Relaxed structures from a DFT study of an O vacancy near the interface of amorphous HfO2 on monolayer WS2

They can include metastable forms and reference structures, such as a clean host or a free molecule. Learned potentials proposed many of the starting structures, and made any amorphous part.

A reaction's end (H10Hf46O95S32W16), relaxed in r2SCAN+rVV10:
199
Lattice="12.6808 0 0 0 10.9819 0 0 0 19.6542" pbc="T T T"
S 7.731 1.361 1.3
S 10.969 6.805 1.449
S 1.469 1.341 1.517
S 10.952 1.302 1.538
S 6.194 4.084 1.52
S 9.372 4.062 1.492
S 12.56 4.058 1.501
S 1.469 6.815 1.505
S 7.774 6.848 1.476
S 3.059 9.585 1.523
S 6.194 9.611 1.532
S 9.404 9.622 1.494
S 12.603 9.572 1.47
S 4.616 1.334 1.55
S 3.036 4.078 1.555
S 4.604 6.856 1.555
W 9.176 0.529 3.028
W 7.785 3.066 3.041
W 9.361 5.933 3.027
W 12.543 5.9 3.049
W 11.032 8.633 3.01
W 7.795 8.671 3.043
W 3.01 0.413 3.106
W 12.598 0.38 3.07
W 6.318 0.496 3.073
W 1.445 3.161 3.104
W 4.623 3.173 3.102
W 10.961 3.167 3.063
W 3.039 5.915 3.102
W 6.222 5.939 3.076
W 1.471 8.646 3.063
W 4.614 8.676 3.105
S 9.415 9.598 4.529
S 4.651 1.324 4.64
S 10.895 1.293 4.579
S 6.245 4.086 4.624
S 9.358 4.087 4.606
S 12.523 4.09 4.634
S 1.437 6.818 4.637
S 10.945 6.825 4.585
S 7.813 6.86 4.614
S 12.572 9.534 4.603
S 6.239 9.604 4.646
S 1.431 1.329 4.682
S 3.043 4.094 4.672
S 4.64 6.834 4.661
S 3.031 9.559 4.662
S 7.786 1.397 4.787
H 11.549 7.362 6.695
H 8.788 9.915 6.665
H 2.69 2.233 6.842
H 3.449 2.232 6.948
H 8.808 3.406 7.073
O 11.756 10.677 7.206
Hf 10.428 1.099 7.297
O 11.683 2.56 7.29
H 6.122 5.478 7.334
O 8.965 10.58 7.344
O 12.228 7.508 7.375
O 6.559 6.318 7.551
O 5.174 3.911 7.807
O 1.36 4.428 7.784
O 3.204 6.574 7.753
O 8.757 2.894 7.903
O 4.178 9.91 7.956
O 1.82 9.954 8.059
O 5.052 1.182 8.284
Hf 3.411 4.644 8.367
Hf 12.557 9.368 8.369
Hf 3.029 0.649 8.528
Hf 6.522 2.673 8.623
O 11.293 4.879 8.556
O 7.451 8.927 8.573
Hf 0.259 5.979 8.652
Hf 3.165 8.281 8.689
Hf 0.103 3.06 8.795
Hf 5.923 10.24 8.849
O 7.402 0.7 9.233
O 1.054 1.352 9.219
O 1.206 7.728 9.197
O 10.314 0.745 9.305
Hf 7.126 6.96 9.264
O 9.119 6.398 9.369
O 10.665 8.823 9.4
Hf 9.046 10.005 9.395
O 5.179 8.01 9.54
O 3.108 3.049 9.629
Hf 9.553 4.392 9.614
O 7.401 4.508 9.566
O 0.797 4.447 10.177
O 3.576 5.533 10.21
O 0.281 9.898 10.314
O 3.083 0.21 10.398
O 11.352 3.074 10.42
O 5.974 2.581 10.518
O 12.201 6.633 10.536
O 3.01 8.354 10.813
O 5.671 10.607 10.776
O 8.654 2.765 10.904
O 8.439 8.515 10.873
Hf 10.189 7.328 10.953
O 6.434 6.258 11.133
Hf 1.083 0.601 11.192
Hf 10.272 1.549 11.24
O 10.251 5.266 11.34
Hf 4.534 6.965 11.32
Hf 0.767 8.18 11.259
O 8.839 10.947 11.282
Hf 7.058 1.064 11.393
Hf 2.874 3.968 11.478
Hf 6.794 4.202 11.588
Hf 12.231 4.787 11.8
Hf 3.972 10.172 11.947
O 1.716 2.32 12.124
O 11.541 8.37 12.143
O 11.978 0.785 12.179
O 1.511 5.425 12.168
O 4.853 4.283 12.289
O 1.914 10.232 12.446
O 5.214 8.616 12.476
Hf 8.214 9.282 12.779
O 6.867 2.431 12.994
O 8.172 4.689 13.038
O 9.263 7.376 12.997
O 4.457 0.624 13.115
O 1.441 7.904 13.083
O 7.057 10.865 13.13
O 9.753 1.724 13.225
O 3.729 6.606 13.185
O 12.251 3.572 13.412
O 12.08 6.159 13.613
O 9.875 9.859 13.558
O 2.812 3.984 13.724
Hf 11.113 0.414 14.142
Hf 1.821 6.115 14.075
Hf 10.997 7.979 14.109
Hf 1.309 2.615 14.194
O 5.998 5.981 14.196
Hf 8.506 3.018 14.31
Hf 8.033 6.29 14.415
Hf 5.034 7.788 14.355
O 7.179 8.323 14.403
Hf 1.55 9.477 14.431
Hf 5.892 0.886 14.479
Hf 4.64 4.475 14.492
O 12.197 9.642 14.54
O 1.704 0.566 14.677
O 3.525 9.123 14.809
O 4.793 2.504 15.153
Hf 11.526 4.798 15.203
O 9.96 6.177 15.174
O 0.916 4.593 15.334
O 12.417 1.769 15.366
O 1.303 7.575 15.419
O 10.164 3.274 15.454
O 7.76 4.533 15.507
O 3.422 5.835 15.513
O 7.503 1.783 15.557
O 5.685 10.283 15.66
O 10.151 0.564 15.816
O 9.921 8.709 15.883
O 2.235 2.62 16.136
O 11.955 6.572 16.431
O 5.211 7.812 16.374
O 7.828 6.934 16.489
O 5.265 4.516 16.607
Hf 1.256 0.746 16.743
Hf 7.058 8.888 16.66
O 1.614 9.695 16.656
Hf 3.871 9.53 16.857
Hf 11.194 2.101 17.067
Hf 4.212 2.486 17.119
O 8.059 10.537 17.114
O 11.797 4.104 17.168
Hf 10.14 7.125 17.154
O 3.323 0.547 17.293
Hf 1.198 4.01 17.326
Hf 0.79 7.754 17.302
O 12.047 0.134 17.405
Hf 7.193 5.075 17.354
Hf 10.227 10.203 17.379
Hf 3.787 6.011 17.492
Hf 7.712 1.545 17.579
O 3.032 7.936 17.803
O 5.763 1.603 17.924
O 1.594 5.949 17.866
O 0.513 2.232 18.024
O 11.561 8.483 17.961
O 7.863 3.437 18.101
O 3.22 4.03 18.062
O 9.734 1.248 18.2
O 9.137 5.671 18.248
O 8.89 8.536 18.249
O 5.613 9.439 18.153
O 5.665 6.07 18.513
H 5.797 10.227 18.683
H 9.495 4.945 18.776
H 5.808 6.68 19.249
H 8.807 8.477 19.211

A reaction's end (H10Hf46O95S32W16), relaxed in r2SCAN+rVV10:
199
Lattice="12.6808 0 0 0 10.9819 0 0 0 19.6542" pbc="T T T"
S 1.458 1.442 1.501
S 4.611 1.448 1.5
S 7.776 1.44 1.479
S 10.978 1.444 1.505
S 3.036 4.186 1.535
S 6.193 4.184 1.499
S 9.386 4.164 1.49
S 12.564 4.171 1.495
S 1.465 6.924 1.491
S 4.6 6.947 1.534
S 7.773 6.925 1.477
S 10.97 6.911 1.457
S 3.052 9.686 1.485
S 6.197 9.689 1.513
S 9.385 9.697 1.477
S 12.574 9.688 1.462
W 9.369 0.532 3.042
W 7.788 3.271 3.046
W 9.371 6.012 3.027
W 12.555 6.011 3.045
W 1.466 8.76 3.039
W 7.79 8.757 3.038
W 10.984 8.753 3.007
W 3.037 0.524 3.067
W 6.199 0.533 3.064
W 12.56 0.515 3.062
W 1.452 3.262 3.083
W 4.625 3.267 3.078
W 10.971 3.274 3.067
W 3.034 6.019 3.087
W 6.203 6.018 3.064
W 4.618 8.773 3.076
S 1.455 1.418 4.639
S 4.61 1.432 4.644
S 7.787 1.447 4.618
S 10.944 1.428 4.62
S 6.218 4.188 4.627
S 9.372 4.195 4.612
S 12.547 4.197 4.632
S 1.445 6.941 4.627
S 4.629 6.939 4.642
S 7.801 6.935 4.606
S 10.948 6.929 4.571
S 12.558 9.648 4.588
S 3.029 9.684 4.635
S 6.222 9.678 4.633
S 9.396 9.65 4.558
S 3.045 4.185 4.657
H 3.04 0.453 6.338
H 8.957 10.092 6.691
H 11.256 7.419 6.923
H 9 3.409 7.165
O 11.837 10.637 7.272
H 2.351 2.198 7.363
O 12.043 2.543 7.4
H 6.236 5.434 7.424
O 12.106 7.494 7.376
O 9.087 10.771 7.363
Hf 10.667 1.183 7.544
O 1.518 4.707 7.645
O 6.643 6.304 7.572
O 3.562 6.617 7.638
O 5.244 3.865 7.786
O 8.928 2.806 7.925
O 4.259 9.74 7.894
O 1.847 9.71 8.01
Hf 3.018 0.495 8.222
O 5.067 1.099 8.281
Hf 3.531 4.74 8.276
O 10.987 4.956 8.387
Hf 12.598 9.272 8.418
Hf 0.916 2.901 8.529
O 7.485 8.977 8.504
Hf 0.048 5.838 8.588
Hf 6.512 2.585 8.672
Hf 3.205 8.195 8.703
Hf 5.905 10.219 8.884
O 1.243 7.48 9.116
O 1.083 1.058 9.231
O 7.433 0.692 9.253
Hf 7.139 7.045 9.281
O 10.422 0.708 9.443
O 9.049 6.394 9.441
O 10.634 8.819 9.418
Hf 9.042 10.042 9.414
O 2.912 3.16 9.567
O 7.414 4.364 9.562
Hf 9.547 4.367 9.637
O 5.235 8.034 9.639
O 0.571 4.282 9.99
O 3.631 5.528 10.161
O 3.127 0.036 10.315
O 0.373 9.681 10.377
O 5.888 2.527 10.544
O 12.115 6.53 10.47
O 11.105 3.171 10.595
O 3.002 8.217 10.843
O 5.763 10.552 10.824
O 8.38 8.518 10.862
O 8.531 2.648 11.029
Hf 10.143 7.327 10.957
O 6.474 6.197 11.114
Hf 1.172 0.461 11.176
Hf 0.817 7.913 11.213
Hf 10.287 1.543 11.337
O 8.834 10.913 11.319
Hf 7.068 1.062 11.445
Hf 2.865 3.975 11.449
O 10.184 5.309 11.409
Hf 4.576 6.892 11.358
Hf 6.796 4.149 11.569
Hf 12.124 4.678 11.708
Hf 3.996 10.117 11.872
O 1.465 5.425 12.004
O 1.746 2.266 12.078
O 11.57 8.243 12.15
O 12.018 0.729 12.205
O 4.819 4.307 12.266
O 5.232 8.551 12.5
O 2.02 10.204 12.514
Hf 8.202 9.275 12.78
O 9.221 7.37 13.006
O 4.475 0.569 13.084
O 6.793 2.429 13.051
O 8.145 4.659 13.055
O 1.43 7.856 13.079
O 3.706 6.553 13.216
O 7.104 10.874 13.204
O 9.768 1.675 13.311
O 12.254 3.536 13.389
O 9.9 9.808 13.54
O 12.12 6.107 13.647
O 2.748 3.984 13.679
Hf 1.753 6.049 14.027
Hf 11.002 7.92 14.082
Hf 11.141 0.337 14.153
Hf 1.29 2.558 14.151
O 5.978 5.944 14.222
Hf 8.489 2.994 14.299
Hf 8.014 6.263 14.415
Hf 5.011 7.758 14.368
O 7.162 8.303 14.429
Hf 1.562 9.422 14.415
Hf 5.842 0.859 14.466
Hf 4.598 4.455 14.468
O 12.203 9.559 14.58
O 1.675 0.515 14.686
O 3.516 9.072 14.863
O 4.751 2.488 15.144
Hf 11.517 4.752 15.197
O 9.953 6.147 15.154
O 0.895 4.532 15.331
O 12.405 1.737 15.367
O 1.336 7.502 15.416
O 7.482 1.765 15.549
O 10.14 3.245 15.483
O 7.77 4.504 15.529
O 3.369 5.749 15.524
O 5.67 10.254 15.677
O 10.148 0.514 15.83
O 9.878 8.687 15.899
O 2.232 2.573 16.118
O 11.945 6.531 16.423
O 5.206 7.766 16.398
O 7.814 6.902 16.5
O 5.256 4.478 16.622
Hf 7.052 8.866 16.626
Hf 1.248 0.7 16.738
O 1.605 9.647 16.673
Hf 3.859 9.482 16.878
Hf 11.185 2.066 17.059
Hf 4.2 2.442 17.111
Hf 10.128 7.089 17.129
O 11.79 4.067 17.18
O 8.042 10.505 17.18
O 3.31 0.51 17.313
Hf 1.193 3.963 17.306
Hf 0.787 7.704 17.28
O 12.035 0.102 17.43
Hf 7.168 5.043 17.351
Hf 10.22 10.161 17.381
Hf 7.714 1.535 17.517
Hf 3.768 5.96 17.479
O 3.027 7.885 17.832
O 5.769 1.548 17.926
O 1.584 5.897 17.88
O 0.514 2.194 18.029
O 11.558 8.44 17.958
O 3.212 3.97 18.075
O 9.712 1.248 18.215
O 7.806 3.413 18.163
O 9.136 5.638 18.25
O 5.613 9.419 18.167
O 8.898 8.485 18.273
O 5.642 6.057 18.536
H 5.803 10.286 18.557
H 9.513 4.854 18.668
H 5.799 6.844 19.072
H 8.768 8.293 19.207
